Relaxed structures: Cs2AuAs

In Cs2AuAs, every Cs atom was replaced by K or Rb. Each began in the structure of Cs2AuAs, and the atoms and the lattice relaxed within its symmetry.

Cs2AuAs (Cmcm), relaxed in r2SCAN+rVV10 (our DFT code):
{"group": "Cmcm", "cell": {"a": 10.995, "b": 7.795, "c": 6.603}, "sites": [["As", "4c", 0, 0.2405, 0.25], ["Au", "4a", 0, 0, 0], ["Cs", "8g", 0.1709, 0.3454, 0.75]]}

Cs2AuAs (Cmcm), relaxed in HSE06 (our DFT code):
{"group": "Cmcm", "cell": {"a": 11.165, "b": 7.863, "c": 6.874}, "sites": [["As", "4c", 0, 0.2314, 0.75], ["Au", "4a", 0, 0, 0], ["Cs", "8g", 0.17, 0.3448, 0.25]]}

Cs2AuAs (Cmcm), relaxed in LDA (SIESTA):
{"group": "Cmcm", "cell": {"a": 10.656, "b": 7.75, "c": 6.282}, "sites": [["As", "4c", 0, 0.2528, 0.75], ["Au", "4a", 0, 0, 0], ["Cs", "8g", 0.1729, 0.3468, 0.25]]}

K2AuAs (Cmcm), relaxed in r2SCAN+rVV10 (our DFT code):
{"group": "Cmcm", "cell": {"a": 9.843, "b": 7.571, "c": 6.144}, "sites": [["As", "4c", 0, 0.261, 0.75], ["Au", "4a", 0, 0, 0], ["K", "8g", 0.172, 0.3486, 0.25]]}

K2AuAs (Cmcm), relaxed in HSE06 (our DFT code):
{"group": "Cmcm", "cell": {"a": 10.04, "b": 7.621, "c": 6.301}, "sites": [["As", "4c", 0, 0.2554, 0.25], ["Au", "4a", 0, 0, 0], ["K", "8g", 0.1724, 0.3499, 0.75]]}

Rb2AuAs (Cmcm), relaxed in PBEsol (our DFT code):
{"group": "Cmcm", "cell": {"a": 10.371, "b": 7.687, "c": 6.384}, "sites": [["As", "4c", 0, 0.2487, 0.75], ["Au", "4a", 0, 0, 0], ["Rb", "8g", 0.1711, 0.3468, 0.25]]}

Rb2AuAs (Cmcm), relaxed in AM05 (VASP):
{"group": "Cmcm", "cell": {"a": 10.493, "b": 7.701, "c": 6.527}, "sites": [["As", "4c", 0, 0.244, 0.25], ["Au", "4a", 0, 0, 0], ["Rb", "8g", 0.1711, 0.3454, 0.75]]}

Rb2AuAs (Cmcm), relaxed in r2SCAN+rVV10 (our DFT code):
{"group": "Cmcm", "cell": {"a": 10.341, "b": 7.721, "c": 6.369}, "sites": [["As", "4c", 0, 0.2497, 0.25], ["Au", "4a", 0, 0, 0], ["Rb", "8g", 0.1708, 0.3478, 0.75]]}

Rb2AuAs (Cmcm), relaxed in HSE06 (our DFT code):
{"group": "Cmcm", "cell": {"a": 10.536, "b": 7.76, "c": 6.587}, "sites": [["As", "4c", 0, 0.2428, 0.25], ["Au", "4a", 0, 0, 0], ["Rb", "8g", 0.1708, 0.3481, 0.75]]}

Rb2AuAs (Cmcm), relaxed in LDA (SIESTA):
{"group": "Cmcm", "cell": {"a": 10.117, "b": 7.634, "c": 6.138}, "sites": [["As", "4c", 0, 0.2602, 0.75], ["Au", "4a", 0, 0, 0], ["Rb", "8g", 0.1725, 0.3487, 0.25]]}

Rb2AuAs (Cmcm), held on the lattice of Cs2AuAs, relaxed in r2SCAN (our DFT code):
{"group": "Cmcm", "cell": {"a": 11.136, "b": 7.818, "c": 6.797}, "sites": [["As", "4c", 0, 0.2362, 0.75], ["Au", "4a", 0, 0, 0], ["Rb", "8g", 0.1668, 0.3351, 0.25]]}

Rb2AuAs (Cmcm), held on the lattice of Cs2AuAs, relaxed in PBEsol (our DFT code):
{"group": "Cmcm", "cell": {"a": 10.959, "b": 7.76, "c": 6.59}, "sites": [["As", "4c", 0, 0.2413, 0.25], ["Au", "4a", 0, 0, 0], ["Rb", "8g", 0.1679, 0.3379, 0.75]]}

Rb2AuAs (Cmcm), held on the lattice of Cs2AuAs, relaxed in r2SCAN+rVV10 (our DFT code):
{"group": "Cmcm", "cell": {"a": 10.995, "b": 7.794, "c": 6.603}, "sites": [["As", "4c", 0, 0.2419, 0.75], ["Au", "4a", 0, 0, 0], ["Rb", "8g", 0.1674, 0.3383, 0.25]]}

Rb2AuAs (Cmcm), held on the lattice of Cs2AuAs, relaxed in HSE06 (our DFT code):
{"group": "Cmcm", "cell": {"a": 11.167, "b": 7.862, "c": 6.872}, "sites": [["As", "4c", 0, 0.2325, 0.75], ["Au", "4a", 0, 0, 0], ["Rb", "8g", 0.1682, 0.3386, 0.25]]}
